Relaxed structures: Y2O3

In Y2O3, every Y atom was replaced by Al, Ga, La or Lu. Each began in the structure of Y2O3, and the atoms and the lattice relaxed within its symmetry.

Al2O3 (Pnma), relaxed in r2SCAN:
{"group": "Pnma", "cell": {"a": 5.367, "b": 2.797, "c": 14.256}, "sites": [["Al", "4c", 0.1882, 0.25, 0.1362], ["Al", "4c", 0.1914, 0.75, 0.3437], ["O", "4c", 0.1261, 0.75, 0.9017], ["O", "4c", 0.1284, 0.25, 0.6077], ["O", "4c", 0.137, 0.25, 0.259]]}

Ga2O3 (Pnma), relaxed in r2SCAN:
{"group": "Pnma", "cell": {"a": 5.555, "b": 2.914, "c": 14.315}, "sites": [["Ga", "4c", 0.1995, 0.25, 0.1317], ["Ga", "4c", 0.2044, 0.75, 0.3462], ["O", "4c", 0.1146, 0.25, 0.6007], ["O", "4c", 0.1179, 0.75, 0.9083], ["O", "4c", 0.1425, 0.25, 0.2598]]}

Lu2O3 (Pnma), relaxed in r2SCAN:
{"group": "Pnma", "cell": {"a": 5.853, "b": 3.228, "c": 12.629}, "sites": [["Lu", "4c", 0.1789, 0.25, 0.802], ["Lu", "4c", 0.2404, 0.75, 0.5503], ["O", "4c", 0.0233, 0.25, 0.6076], ["O", "4c", 0.131, 0.25, 0.2193], ["O", "4c", 0.1374, 0.75, 0.9365]]}

Lu2O3 (Pnma), relaxed in PBEsol:
{"group": "Pnma", "cell": {"a": 5.828, "b": 3.216, "c": 12.534}, "sites": [["Lu", "4c", 0.1757, 0.25, 0.8011], ["Lu", "4c", 0.2403, 0.75, 0.55], ["O", "4c", 0.0226, 0.25, 0.6083], ["O", "4c", 0.1313, 0.25, 0.2193], ["O", "4c", 0.1373, 0.75, 0.9362]]}

Lu2O3 (Pnma), held on the lattice of Y2O3, relaxed in r2SCAN:
{"group": "Pnma", "cell": {"a": 5.975, "b": 3.315, "c": 12.927}, "sites": [["Lu", "4c", 0.201, 0.25, 0.8056], ["Lu", "4c", 0.2451, 0.75, 0.554], ["O", "4c", 0.0312, 0.25, 0.6067], ["O", "4c", 0.1278, 0.25, 0.2201], ["O", "4c", 0.1407, 0.75, 0.9378]]}

Lu2O3 (Pnma), held on the lattice of Y2O3, relaxed in PBEsol:
{"group": "Pnma", "cell": {"a": 5.935, "b": 3.297, "c": 12.807}, "sites": [["Lu", "4c", 0.1955, 0.25, 0.8039], ["Lu", "4c", 0.245, 0.75, 0.5535], ["O", "4c", 0.0314, 0.25, 0.6084], ["O", "4c", 0.1265, 0.25, 0.2199], ["O", "4c", 0.141, 0.75, 0.9376]]}
